Relaxed structures from a DFT study of Ru at the coincidence interface of Ir(111) with O-terminated α-quartz SiO2(0001)

They can include metastable forms and reference structures, such as a clean host or a free molecule. Learned potentials proposed many of the starting structures, and made any amorphous part.

A periodic cell (Ir77O48RuSi20), relaxed in r2SCAN with the first 25 atoms held:
146
Lattice="9.5154 2.3545 0 -6.7967 7.0634 0 0.8996 0.0481 23.8872" pbc="T T T"
Ir -0.681 1.996 0.01
Ir 1.991 2.03 0.013
Ir 4.711 2.02 0.024
Ir 7.373 2.006 0.012
Ir -2.09 4.313 0.049
Ir -0.788 6.667 0.036
Ir 4.712 6.738 0.035
Ir 0.621 4.396 0.058
Si 3.661 5.939 20.969
Si 1.976 1.242 21.064
Si 6.921 3.018 21.11
Si -1.114 5.531 21.125
O 3.867 4.544 21.793
O -5.101 6.904 21.824
O 6.925 4.425 21.892
O 2.847 6.952 21.947
O -1.066 4.178 21.991
O 1.692 2.418 22.22
O -1.355 6.789 22.16
O 6.952 1.861 22.285
Ir 4.201 4.455 23.779
Ir -5.232 6.776 23.821
Ir 6.935 4.45 23.862
Ir -2.529 6.747 23.866
Ir 2.864 6.812 23.873
Ir 3.338 1.255 2.14
Ir 4.69 3.61 2.12
Ir 7.425 3.608 2.12
Ir -4.816 5.969 2.138
Ir 0.628 5.97 2.128
Ir 1.992 8.317 2.121
Ir 0.628 1.233 2.195
Ir -0.733 3.588 2.203
Ir 2.007 3.607 2.187
Ir -2.106 5.931 2.212
Ir 6.042 5.94 2.176
Ir 3.329 5.957 2.155
Ir -0.736 8.304 2.231
Ir -2.101 2.805 4.37
Ir 0.63 2.805 4.402
Ir 3.342 2.801 4.38
Ir 6.058 2.803 4.393
Ir 8.781 2.808 4.373
Ir -3.457 5.17 4.391
Ir -0.738 5.156 4.383
Ir 1.985 5.159 4.393
Ir 4.694 5.151 4.391
Ir -4.822 7.508 4.376
Ir -2.093 7.516 4.414
Ir 0.627 7.514 4.387
Ir 3.344 7.502 4.408
Ir -0.742 2.02 6.627
Ir 1.986 2.022 6.624
Ir 4.702 2.026 6.619
Ir 7.416 2.027 6.622
Ir -2.094 4.367 6.626
Ir 0.628 4.381 6.609
Ir 3.35 4.375 6.623
Ir 6.054 4.379 6.598
Ir -6.178 6.728 6.604
Ir -3.447 6.727 6.628
Ir -0.727 6.743 6.61
Ir 1.979 6.723 6.621
Ir 4.699 6.73 6.612
Ir 0.614 1.248 8.784
Ir -0.763 3.587 8.822
Ir 4.69 3.571 8.834
Ir 7.426 3.597 8.841
Ir -2.102 5.948 8.848
Ir 0.63 5.936 8.844
Ir 6.087 5.943 8.826
Ir -4.822 5.952 8.773
Ir 3.331 1.233 8.885
Ir 1.969 3.584 8.888
Ir 3.347 5.902 8.883
Ir -0.737 8.267 8.867
Ir 1.98 8.261 8.851
Ir 8.775 2.764 10.945
Ir 1.908 0.503 10.973
Ir 0.539 2.844 10.986
Ir 3.351 2.81 11.023
Ir 6.093 2.792 10.954
Ir 1.995 5.148 11.023
Ir 4.806 5.131 10.984
Ir -3.475 5.233 10.968
Ir -0.784 5.171 10.963
Ir 3.394 7.492 10.969
Ir -2.089 7.522 11.058
Ir 0.63 7.503 11.054
Ru -2.084 2.827 11.3
O 0.355 0.263 12.681
O 4.872 7.606 12.706
O -0.596 2.708 12.803
O 5.97 5.237 12.799
O 3.345 2.811 12.97
O 1.97 5.146 12.963
O 0.709 7.484 13.027
O -2.124 7.585 13.027
Si -0.18 1.4 13.735
Si 1.017 6.118 13.842
Si 5.491 6.511 13.761
Si 4.322 1.873 13.858
O 5.624 2.736 14.291
O -0.329 5.31 14.252
O 8.153 3.152 14.631
O -2.862 4.875 14.607
O 1.048 1.831 14.658
O 4.373 5.914 14.727
O 3.583 1.441 15.231
O 1.824 6.464 15.202
Si 6.764 2.888 15.419
Si -1.457 5.115 15.385
Si 2.078 1.275 15.763
Si 3.204 5.914 15.831
O -5.01 6.792 16.12
O 6.78 1.562 16.335
O -1.225 3.78 16.275
O 6.538 4.164 16.398
O 3.011 4.415 16.388
O -1.422 6.376 16.402
O 3.595 6.886 17.047
O 1.868 2.144 17.101
Si 7.421 5.205 17.28
Si -0.644 7.489 17.3
Si 4.003 8.38 17.458
Si 2.434 3.556 17.634
O 0.605 6.863 18.123
O 2.751 9.168 18.084
O 6.405 6.061 18.191
O -1.06 2.107 18.253
O 1.218 4.34 18.35
O -1.733 8.107 18.329
O -4.35 5.965 18.576
O 3.637 3.257 18.658
Si 9.194 3.311 19.086
Si 1.221 5.76 19.131
Si -3.527 4.787 19.319
Si 4.446 2.083 19.406
O 2.754 5.957 19.615
O 0.985 1.541 19.828
O -2.216 5.467 19.96
O 8.226 2.737 20.229
O 5.643 2.808 20.184
O 3.483 1.346 20.482
O 0.327 5.75 20.46
O 5.121 6.471 20.5

A periodic cell (Ir77O48RuSi20), relaxed in r2SCAN with the first 25 atoms held:
146
Lattice="9.5154 2.3545 0 -6.7967 7.0634 0 0.8996 0.0481 23.8872" pbc="T T T"
Ir -0.681 1.996 0.01
Ir 1.991 2.03 0.013
Ir 4.711 2.02 0.024
Ir 7.373 2.006 0.012
Ir -2.09 4.313 0.049
Ir -0.788 6.667 0.036
Ir 4.712 6.738 0.035
Ir 0.621 4.396 0.058
Si 3.661 5.939 20.969
Si 1.976 1.242 21.064
Si 6.921 3.018 21.11
Si -1.114 5.531 21.125
O 3.867 4.544 21.793
O -5.101 6.904 21.824
O 6.925 4.425 21.892
O 2.847 6.952 21.947
O -1.066 4.178 21.991
O 1.692 2.418 22.22
O -1.355 6.789 22.16
O 6.952 1.861 22.285
Ir 4.201 4.455 23.779
Ir -5.232 6.776 23.821
Ir 6.935 4.45 23.862
Ir -2.529 6.747 23.866
Ir 2.864 6.812 23.873
Ir 3.337 1.256 2.141
Ir 4.691 3.61 2.121
Ir 7.424 3.608 2.12
Ir -4.817 5.97 2.139
Ir 0.626 5.97 2.127
Ir 1.991 8.318 2.122
Ir 0.627 1.233 2.195
Ir -0.735 3.589 2.204
Ir 2.005 3.608 2.185
Ir -2.108 5.931 2.212
Ir 6.041 5.941 2.176
Ir 3.328 5.959 2.155
Ir -0.738 8.303 2.233
Ir -2.104 2.807 4.37
Ir 0.628 2.807 4.402
Ir 3.338 2.803 4.378
Ir 6.054 2.806 4.392
Ir 8.779 2.809 4.373
Ir -3.46 5.172 4.397
Ir -0.741 5.157 4.386
Ir 1.982 5.162 4.392
Ir 4.691 5.155 4.391
Ir -4.825 7.507 4.379
Ir -2.095 7.517 4.412
Ir 0.626 7.515 4.388
Ir 3.341 7.504 4.408
Ir -0.746 2.022 6.626
Ir 1.982 2.024 6.623
Ir 4.695 2.027 6.62
Ir 7.406 2.032 6.615
Ir -2.098 4.369 6.633
Ir 0.622 4.381 6.613
Ir 3.346 4.374 6.614
Ir 6.048 4.383 6.597
Ir -6.18 6.728 6.606
Ir -3.45 6.73 6.629
Ir -0.732 6.745 6.612
Ir 1.976 6.724 6.622
Ir 4.698 6.732 6.622
Ir 0.612 1.251 8.783
Ir -0.765 3.585 8.829
Ir 4.68 3.574 8.834
Ir 7.421 3.581 8.82
Ir -4.844 5.946 8.799
Ir 0.626 5.939 8.844
Ir 6.088 5.937 8.838
Ir 3.325 1.234 8.884
Ir 1.967 3.591 8.886
Ir 3.343 5.922 8.897
Ir -2.107 5.953 8.851
Ir -0.743 8.27 8.865
Ir 1.981 8.258 8.853
Ir 8.772 2.763 10.931
Ir 1.905 0.496 10.968
Ir 0.553 2.844 10.99
Ir 3.34 2.817 11.027
Ir 6.09 2.787 10.953
Ir 4.764 5.136 10.983
Ir -3.5 5.243 10.969
Ir -0.771 5.187 10.968
Ir 2.001 5.162 11.02
Ir 0.626 7.508 11.047
Ru 3.391 7.516 10.961
Ir -2.098 7.528 11.057
Ir -2.107 2.871 11.262
O 0.356 0.221 12.664
O 4.867 7.588 12.703
O -0.578 2.683 12.804
O 5.965 5.223 12.807
O 3.344 2.814 12.975
O 1.995 5.171 12.96
O 0.718 7.495 13.021
O -2.126 7.588 13.025
Si -0.172 1.363 13.723
Si 1.033 6.133 13.84
Si 5.5 6.512 13.762
Si 4.323 1.875 13.859
O 5.628 2.734 14.29
O -0.306 5.313 14.253
O 1.061 1.793 14.639
O 8.163 3.125 14.625
O -2.842 4.877 14.592
O 4.394 5.916 14.744
O 3.592 1.44 15.236
O 1.842 6.484 15.197
Si 6.771 2.882 15.416
Si -1.442 5.115 15.38
Si 2.086 1.263 15.76
Si 3.213 5.918 15.834
O -4.994 6.78 16.127
O 6.78 1.562 16.338
O -1.214 3.78 16.271
O 6.552 4.165 16.388
O 3.004 4.417 16.383
O -1.416 6.374 16.399
O 1.859 2.145 17.087
O 3.598 6.882 17.058
Si 7.428 5.208 17.275
Si -0.641 7.485 17.3
Si 4.006 8.378 17.465
Si 2.432 3.552 17.626
O 0.61 6.857 18.119
O 2.752 9.172 18.079
O 6.408 6.065 18.182
O -1.059 2.11 18.255
O -1.728 8.098 18.334
O 1.22 4.334 18.352
O 3.64 3.247 18.644
O -4.352 5.966 18.587
Si 9.194 3.312 19.085
Si 1.223 5.755 19.131
Si -3.525 4.784 19.318
Si 4.448 2.08 19.404
O 2.754 5.953 19.615
O 0.986 1.54 19.827
O -2.215 5.463 19.959
O 8.225 2.736 20.227
O 5.643 2.81 20.183
O 3.483 1.348 20.481
O 0.327 5.75 20.459
O 5.124 6.464 20.498

A periodic cell (Ir77O48RuSi20), relaxed in r2SCAN with the first 25 atoms held:
146
Lattice="9.5154 2.3545 0 -6.7967 7.0634 0 0.8996 0.0481 23.8872" pbc="T T T"
Ir -0.681 1.996 0.01
Ir 1.991 2.03 0.013
Ir 4.711 2.02 0.024
Ir 7.373 2.006 0.012
Ir -2.09 4.313 0.049
Ir -0.788 6.667 0.036
Ir 4.712 6.738 0.035
Ir 0.621 4.396 0.058
Si 3.661 5.939 20.969
Si 1.976 1.242 21.064
Si 6.921 3.018 21.11
Si -1.114 5.531 21.125
O 3.867 4.544 21.793
O -5.101 6.904 21.824
O 6.925 4.425 21.892
O 2.847 6.952 21.947
O -1.066 4.178 21.991
O 1.692 2.418 22.22
O -1.355 6.789 22.16
O 6.952 1.861 22.285
Ir 4.201 4.455 23.779
Ir -5.232 6.776 23.821
Ir 6.935 4.45 23.862
Ir -2.529 6.747 23.866
Ir 2.864 6.812 23.873
Ir 3.337 1.254 2.139
Ir 4.69 3.61 2.121
Ir 7.424 3.608 2.119
Ir -4.816 5.97 2.138
Ir 0.626 5.97 2.127
Ir 1.991 8.318 2.121
Ir 0.627 1.232 2.196
Ir -0.733 3.588 2.203
Ir 2.005 3.607 2.186
Ir -2.106 5.931 2.213
Ir 6.042 5.94 2.177
Ir 3.328 5.957 2.155
Ir -0.737 8.304 2.231
Ir -2.106 2.806 4.366
Ir 0.629 2.804 4.405
Ir 3.343 2.803 4.374
Ir 6.057 2.804 4.394
Ir 8.78 2.808 4.375
Ir -3.459 5.172 4.394
Ir -0.74 5.155 4.386
Ir 1.983 5.16 4.392
Ir 4.693 5.153 4.392
Ir -4.824 7.509 4.38
Ir -2.096 7.517 4.415
Ir 0.626 7.515 4.388
Ir 3.342 7.501 4.402
Ir -0.737 2.017 6.632
Ir 1.977 2.02 6.633
Ir 4.696 2.026 6.619
Ir 7.415 2.03 6.624
Ir -2.095 4.365 6.632
Ir 0.623 4.378 6.613
Ir 3.346 4.376 6.62
Ir 6.051 4.379 6.6
Ir -6.18 6.737 6.611
Ir -3.452 6.728 6.629
Ir -0.73 6.744 6.61
Ir 1.977 6.723 6.62
Ir 4.701 6.73 6.619
Ru 0.614 1.248 8.796
Ir -0.757 3.573 8.825
Ir 4.676 3.568 8.832
Ir 7.436 3.582 8.825
Ir 0.626 5.933 8.839
Ir 6.093 5.933 8.837
Ir -4.833 5.965 8.771
Ir -2.108 5.957 8.847
Ir 1.982 8.269 8.843
Ir 3.316 1.232 8.881
Ir 1.96 3.572 8.882
Ir 3.345 5.91 8.874
Ir -0.738 8.269 8.864
Ir 8.783 2.765 10.936
Ir 1.904 0.5 10.967
Ir 0.557 2.841 10.981
Ir 3.334 2.807 11.021
Ir 6.087 2.788 10.95
Ir 4.768 5.13 10.981
Ir -3.488 5.243 10.966
Ir -0.777 5.187 10.961
Ir 1.999 5.154 11.016
Ir 0.624 7.505 11.048
Ir 3.383 7.5 10.963
Ir -2.088 7.528 11.053
Ir -2.1 2.858 11.26
O 0.347 0.256 12.681
O 4.873 7.613 12.712
O -0.586 2.708 12.804
O 5.963 5.234 12.804
O 3.338 2.811 12.971
O 1.973 5.152 12.958
O 0.711 7.49 13.023
O -2.124 7.59 13.022
Si -0.184 1.394 13.734
Si 1.024 6.126 13.839
Si 5.495 6.518 13.762
Si 4.317 1.874 13.857
O 5.616 2.739 14.295
O -0.317 5.314 14.258
O 8.146 3.152 14.629
O -2.853 4.882 14.6
O 1.043 1.825 14.659
O 4.386 5.915 14.735
O 3.579 1.434 15.228
O 1.837 6.476 15.194
Si 6.759 2.888 15.42
Si -1.451 5.116 15.385
Si 2.075 1.27 15.762
Si 3.209 5.915 15.831
O -5.013 6.786 16.12
O 6.777 1.561 16.333
O -1.225 3.777 16.272
O 6.536 4.164 16.401
O 3.004 4.414 16.381
O -1.421 6.373 16.406
O 1.867 2.141 17.099
O 3.597 6.881 17.053
Si 7.422 5.205 17.28
Si -0.643 7.488 17.3
Si 4.002 8.377 17.46
Si 2.434 3.554 17.63
O 0.61 6.861 18.119
O 2.75 9.165 18.085
O 6.408 6.061 18.192
O -1.058 2.105 18.25
O 1.219 4.337 18.35
O -1.728 8.104 18.334
O 3.641 3.256 18.649
O -4.349 5.966 18.577
Si 9.194 3.31 19.085
Si 1.222 5.758 19.13
Si -3.527 4.787 19.319
Si 4.447 2.084 19.405
O 2.754 5.955 19.615
O 0.985 1.54 19.828
O -2.217 5.468 19.961
O 8.225 2.736 20.228
O 5.642 2.811 20.185
O 3.482 1.349 20.48
O 0.326 5.751 20.458
O 5.121 6.471 20.501

A periodic cell (Ir77O48RuSi20), relaxed in r2SCAN with the first 25 atoms held:
146
Lattice="9.5154 2.3545 0 -6.7967 7.0634 0 0.8996 0.0481 23.8872" pbc="T T T"
Ir -0.681 1.996 0.01
Ir 1.991 2.03 0.013
Ir 4.711 2.02 0.024
Ir 7.373 2.006 0.012
Ir -2.09 4.313 0.049
Ir -0.788 6.667 0.036
Ir 4.712 6.738 0.035
Ir 0.621 4.396 0.058
Si 3.661 5.939 20.969
Si 1.976 1.242 21.064
Si 6.921 3.018 21.11
Si -1.114 5.531 21.125
O 3.867 4.544 21.793
O -5.101 6.904 21.824
O 6.925 4.425 21.892
O 2.847 6.952 21.947
O -1.066 4.178 21.991
O 1.692 2.418 22.22
O -1.355 6.789 22.16
O 6.952 1.861 22.285
Ir 4.201 4.455 23.779
Ir -5.232 6.776 23.821
Ir 6.935 4.45 23.862
Ir -2.529 6.747 23.866
Ir 2.864 6.812 23.873
Ir 3.337 1.255 2.14
Ir 4.69 3.61 2.121
Ir 7.424 3.608 2.119
Ir -4.816 5.969 2.138
Ir 0.626 5.969 2.129
Ir 1.991 8.318 2.122
Ir 0.627 1.233 2.195
Ir -0.735 3.587 2.204
Ir 2.006 3.607 2.186
Ir -2.107 5.932 2.213
Ir 6.041 5.94 2.177
Ir 3.328 5.958 2.154
Ir -0.736 8.305 2.232
Ir -2.104 2.805 4.372
Ir 0.628 2.806 4.402
Ir 3.339 2.803 4.381
Ir 6.055 2.805 4.394
Ir 8.779 2.808 4.373
Ir -3.459 5.17 4.395
Ir -0.738 5.157 4.381
Ir 1.985 5.161 4.393
Ir 4.693 5.153 4.393
Ir -4.823 7.507 4.377
Ir -2.096 7.515 4.413
Ir 0.626 7.515 4.387
Ir 3.343 7.503 4.407
Ir -0.745 2.022 6.626
Ir 1.984 2.022 6.624
Ir 4.698 2.022 6.615
Ir 7.412 2.029 6.622
Ir -2.094 4.368 6.627
Ir 0.623 4.38 6.612
Ir 3.348 4.375 6.621
Ir 6.05 4.38 6.601
Ir -6.179 6.728 6.604
Ir -3.45 6.726 6.631
Ir -0.731 6.743 6.611
Ir 1.973 6.724 6.616
Ir 4.702 6.727 6.621
Ir 0.613 1.247 8.785
Ir -0.765 3.584 8.823
Ir 7.423 3.58 8.823
Ir -2.108 5.949 8.848
Ir 0.629 5.937 8.843
Ir -4.828 5.954 8.772
Ir 1.977 8.258 8.848
Ir 3.328 1.235 8.886
Ir 1.965 3.585 8.886
Ir 4.684 3.581 8.851
Ir 3.351 5.903 8.886
Ir 6.079 5.927 8.867
Ir -0.745 8.267 8.866
Ir 8.77 2.766 10.945
Ir 1.901 0.497 10.975
Ir 0.554 2.848 10.99
Ir 3.341 2.818 11.022
Ir 6.086 2.791 10.951
Ru 4.781 5.125 10.972
Ir -3.49 5.24 10.967
Ir -0.784 5.186 10.965
Ir 2.002 5.152 11.019
Ir 3.386 7.493 10.964
Ir -2.09 7.531 11.058
Ir 0.627 7.502 11.054
Ir -2.114 2.865 11.266
O 0.359 0.256 12.679
O 4.852 7.572 12.7
O -0.586 2.708 12.808
O 5.969 5.217 12.799
O 3.35 2.823 12.97
O 1.984 5.153 12.959
O 0.71 7.486 13.027
O -2.127 7.591 13.026
Si -0.177 1.394 13.734
Si 1.029 6.122 13.841
Si 5.5 6.495 13.758
Si 4.322 1.88 13.858
O 5.627 2.736 14.292
O -0.313 5.309 14.257
O 8.158 3.145 14.631
O -2.853 4.883 14.584
O 1.051 1.825 14.657
O 4.396 5.897 14.74
O 3.584 1.444 15.23
O 1.844 6.471 15.194
Si 6.768 2.884 15.419
Si -1.454 5.115 15.378
Si 2.081 1.273 15.763
Si 3.216 5.91 15.832
O -5.004 6.788 16.121
O -1.231 3.779 16.267
O -0.015 8.62 16.333
O 6.541 4.159 16.4
O 3.007 4.413 16.389
O -1.424 6.374 16.398
O 3.603 6.883 17.049
O 1.867 2.141 17.1
Si 7.422 5.204 17.279
Si -0.645 7.485 17.297
Si 4.006 8.379 17.459
Si 2.434 3.553 17.635
O 0.606 6.856 18.118
O 2.753 9.167 18.083
O -1.055 2.108 18.249
O 6.407 6.059 18.191
O -1.731 8.103 18.329
O 1.218 4.335 18.354
O -4.348 5.965 18.578
O 3.64 3.254 18.655
Si 9.195 3.311 19.084
Si 1.221 5.757 19.131
Si -3.526 4.785 19.319
Si 4.447 2.081 19.405
O 2.754 5.955 19.615
O 0.986 1.54 19.828
O -2.215 5.466 19.959
O 8.225 2.739 20.226
O 5.644 2.807 20.184
O 3.483 1.345 20.481
O 0.327 5.751 20.46
O 5.122 6.47 20.5

A periodic cell (Ir77O48RuSi20), relaxed in r2SCAN with the first 25 atoms held:
146
Lattice="9.5154 2.3545 0 -6.7967 7.0634 0 0.8996 0.0481 23.8872" pbc="T T T"
Ir -0.681 1.996 0.01
Ir 1.991 2.03 0.013
Ir 4.711 2.02 0.024
Ir 7.373 2.006 0.012
Ir -2.09 4.313 0.049
Ir -0.788 6.667 0.036
Ir 4.712 6.738 0.035
Ir 0.621 4.396 0.058
Si 3.661 5.939 20.969
Si 1.976 1.242 21.064
Si 6.921 3.018 21.11
Si -1.114 5.531 21.125
O 3.867 4.544 21.793
O -5.101 6.904 21.824
O 6.925 4.425 21.892
O 2.847 6.952 21.947
O -1.066 4.178 21.991
O 1.692 2.418 22.22
O -1.355 6.789 22.16
O 6.952 1.861 22.285
Ir 4.201 4.455 23.779
Ir -5.232 6.776 23.821
Ir 6.935 4.45 23.862
Ir -2.529 6.747 23.866
Ir 2.864 6.812 23.873
Ir 3.337 1.254 2.139
Ir 4.689 3.609 2.121
Ir 7.424 3.608 2.12
Ir -4.816 5.969 2.139
Ir 0.627 5.969 2.127
Ir 1.992 8.317 2.121
Ir 0.628 1.232 2.195
Ir -0.734 3.588 2.204
Ir 2.006 3.607 2.186
Ir -2.107 5.93 2.212
Ir 6.041 5.94 2.176
Ir 3.328 5.958 2.155
Ir -0.737 8.303 2.232
Ir -2.104 2.805 4.371
Ir 0.628 2.803 4.403
Ir 3.339 2.8 4.379
Ir 6.056 2.803 4.394
Ir 8.776 2.808 4.368
Ir 4.693 5.149 4.385
Ir -3.459 5.171 4.396
Ir -0.741 5.155 4.386
Ir 1.984 5.16 4.392
Ir -4.824 7.505 4.379
Ir -2.092 7.517 4.41
Ir 0.626 7.513 4.388
Ir 3.343 7.503 4.409
Ir -0.743 2.019 6.627
Ir 1.984 2.019 6.622
Ir 4.697 2.024 6.619
Ir 7.414 2.026 6.623
Ir -2.099 4.367 6.632
Ir 0.622 4.378 6.612
Ir 3.348 4.376 6.619
Ir 6.05 4.38 6.598
Ir -6.171 6.722 6.612
Ir -3.455 6.722 6.636
Ir -0.732 6.742 6.611
Ir 1.979 6.722 6.62
Ir 4.699 6.737 6.626
Ir 0.621 1.235 8.782
Ir -0.768 3.585 8.827
Ir 4.686 3.573 8.831
Ir 7.426 3.578 8.821
Ir -2.117 5.949 8.849
Ir 0.633 5.937 8.84
Ir 6.081 5.948 8.834
Ru -4.826 5.954 8.783
Ir 1.988 8.262 8.841
Ir 3.323 1.219 8.88
Ir 1.965 3.579 8.881
Ir 3.348 5.912 8.875
Ir -0.75 8.266 8.865
Ir 8.777 2.76 10.94
Ir 1.909 0.494 10.964
Ir 0.556 2.847 10.986
Ir 3.338 2.809 11.019
Ir 6.09 2.788 10.95
Ir 4.77 5.131 10.982
Ir -3.496 5.247 10.963
Ir -0.773 5.186 10.961
Ir 2.001 5.151 11.016
Ir 0.624 7.504 11.047
Ir 3.39 7.504 10.955
Ir -2.093 7.525 11.056
Ir -2.099 2.861 11.263
O 0.343 0.251 12.681
O 4.876 7.615 12.714
O -0.585 2.709 12.805
O 5.96 5.234 12.804
O 3.334 2.804 12.968
O 1.983 5.158 12.958
O 0.713 7.489 13.021
O -2.119 7.588 13.024
Si -0.185 1.392 13.733
Si 1.027 6.126 13.838
Si 5.496 6.519 13.764
Si 4.317 1.873 13.856
O 5.613 2.741 14.296
O -0.314 5.311 14.254
O 8.145 3.154 14.629
O -2.849 4.879 14.601
O 1.043 1.82 14.657
O 4.385 5.919 14.737
O 3.58 1.433 15.228
O 1.835 6.475 15.196
Si 6.757 2.891 15.42
Si -1.446 5.114 15.383
Si 2.076 1.269 15.762
Si 3.209 5.917 15.832
O -5.01 6.786 16.122
O 6.777 1.565 16.335
O -1.221 3.777 16.272
O 6.535 4.167 16.4
O 3.008 4.415 16.382
O -1.416 6.374 16.402
O 1.866 2.143 17.097
O 3.595 6.883 17.054
Si 7.422 5.207 17.279
Si -0.642 7.488 17.3
Si 4.002 8.378 17.462
Si 2.435 3.554 17.629
O 0.609 6.863 18.121
O 2.749 9.169 18.083
O 6.408 6.067 18.189
O -1.061 2.107 18.254
O 1.22 4.339 18.348
O -1.731 8.103 18.331
O -4.353 5.967 18.581
O 3.64 3.254 18.65
Si 9.193 3.312 19.086
Si 1.222 5.759 19.13
Si -3.527 4.788 19.32
Si 4.447 2.083 19.404
O 2.754 5.955 19.615
O 0.985 1.541 19.828
O -2.217 5.469 19.962
O 8.226 2.737 20.229
O 5.643 2.809 20.183
O 3.482 1.348 20.481
O 0.326 5.749 20.458
O 5.122 6.469 20.5

A periodic cell (Ir77O48RuSi20), relaxed in r2SCAN with the first 25 atoms held:
146
Lattice="9.5154 2.3545 0 -6.7967 7.0634 0 0.8996 0.0481 23.8872" pbc="T T T"
Ir -0.681 1.996 0.01
Ir 1.991 2.03 0.013
Ir 4.711 2.02 0.024
Ir 7.373 2.006 0.012
Ir -2.09 4.313 0.049
Ir -0.788 6.667 0.036
Ir 4.712 6.738 0.035
Ir 0.621 4.396 0.058
Si 3.661 5.939 20.969
Si 1.976 1.242 21.064
Si 6.921 3.018 21.11
Si -1.114 5.531 21.125
O 3.867 4.544 21.793
O -5.101 6.904 21.824
O 6.925 4.425 21.892
O 2.847 6.952 21.947
O -1.066 4.178 21.991
O 1.692 2.418 22.22
O -1.355 6.789 22.16
O 6.952 1.861 22.285
Ir 4.201 4.455 23.779
Ir -5.232 6.776 23.821
Ir 6.935 4.45 23.862
Ir -2.529 6.747 23.866
Ir 2.864 6.812 23.873
Ir 3.337 1.254 2.14
Ir 4.69 3.609 2.12
Ir 7.424 3.607 2.12
Ir -4.816 5.968 2.139
Ir 0.627 5.968 2.128
Ir 1.991 8.317 2.121
Ir 0.627 1.231 2.196
Ir -0.734 3.588 2.204
Ir 2.006 3.607 2.186
Ir -2.106 5.93 2.212
Ir 6.042 5.939 2.176
Ir 3.328 5.956 2.154
Ir -0.736 8.303 2.231
Ir -2.101 2.804 4.37
Ir 0.629 2.802 4.399
Ir 3.34 2.802 4.38
Ir 6.057 2.802 4.393
Ir 8.779 2.806 4.373
Ir -3.456 5.17 4.393
Ir -0.738 5.155 4.388
Ir 1.983 5.16 4.395
Ir 4.693 5.152 4.391
Ir -4.822 7.506 4.377
Ir -2.096 7.516 4.412
Ir 0.626 7.512 4.39
Ir 3.344 7.503 4.402
Ir -0.742 2.02 6.626
Ir 1.985 2.021 6.622
Ir 4.699 2.024 6.62
Ir 7.414 2.024 6.624
Ir -2.094 4.365 6.631
Ir 0.624 4.384 6.622
Ir 3.346 4.375 6.621
Ir 6.051 4.378 6.598
Ir -6.178 6.727 6.603
Ir -3.448 6.724 6.63
Ir -0.725 6.739 6.616
Ir 1.974 6.718 6.625
Ir 4.701 6.727 6.617
Ir 0.618 1.251 8.783
Ir -0.756 3.593 8.822
Ir 4.681 3.571 8.832
Ir 7.423 3.576 8.822
Ir -4.832 5.949 8.769
Ir 6.096 5.936 8.836
Ir -2.089 5.951 8.848
Ir 1.97 8.242 8.847
Ir 3.335 1.226 8.88
Ir 1.958 3.594 8.883
Ru 0.63 5.937 8.855
Ir 3.327 5.901 8.875
Ir -0.731 8.255 8.868
Ir 8.779 2.76 10.938
Ir 1.91 0.498 10.965
Ir 0.556 2.848 10.986
Ir 3.342 2.807 11.018
Ir 6.09 2.789 10.952
Ir 2.002 5.15 11.016
Ir 4.772 5.128 10.98
Ir -3.488 5.241 10.963
Ir -0.767 5.188 10.961
Ir 0.628 7.505 11.045
Ir 3.386 7.496 10.963
Ir -2.085 7.524 11.056
Ir -2.099 2.859 11.265
O 0.341 0.255 12.681
O 4.869 7.614 12.71
O -0.588 2.711 12.806
O 5.959 5.235 12.806
O 3.331 2.803 12.968
O 1.961 5.147 12.957
O 0.702 7.481 13.02
O -2.124 7.586 13.024
Si -0.189 1.393 13.734
Si 1.014 6.119 13.841
Si 5.488 6.519 13.762
Si 4.312 1.872 13.856
O 5.61 2.739 14.294
O -0.329 5.309 14.257
O 8.14 3.153 14.628
O -2.864 4.881 14.607
O 1.038 1.821 14.66
O 4.373 5.916 14.729
O 3.575 1.432 15.227
O 1.825 6.468 15.197
Si 6.753 2.887 15.419
Si -1.459 5.112 15.388
Si 2.072 1.268 15.763
Si 3.202 5.913 15.83
O -5.015 6.785 16.121
O 6.773 1.558 16.33
O -1.231 3.773 16.271
O 6.53 4.16 16.404
O 3.005 4.412 16.382
O -1.425 6.37 16.409
O 3.591 6.88 17.05
O 1.865 2.14 17.099
Si 7.418 5.2 17.281
Si -0.645 7.485 17.3
Si 4 8.374 17.46
Si 2.433 3.553 17.63
O 0.608 6.861 18.12
O 2.749 9.163 18.086
O 6.406 6.058 18.194
O -1.06 2.102 18.251
O 1.219 4.338 18.349
O -1.731 8.104 18.332
O -4.351 5.962 18.576
O 3.639 3.254 18.651
Si 9.194 3.309 19.086
Si 1.222 5.758 19.13
Si -3.527 4.786 19.32
Si 4.447 2.084 19.405
O 2.754 5.955 19.615
O 0.985 1.539 19.827
O -2.217 5.468 19.96
O 8.226 2.736 20.23
O 5.643 2.811 20.183
O 3.483 1.348 20.481
O 0.326 5.749 20.458
O 5.122 6.471 20.502
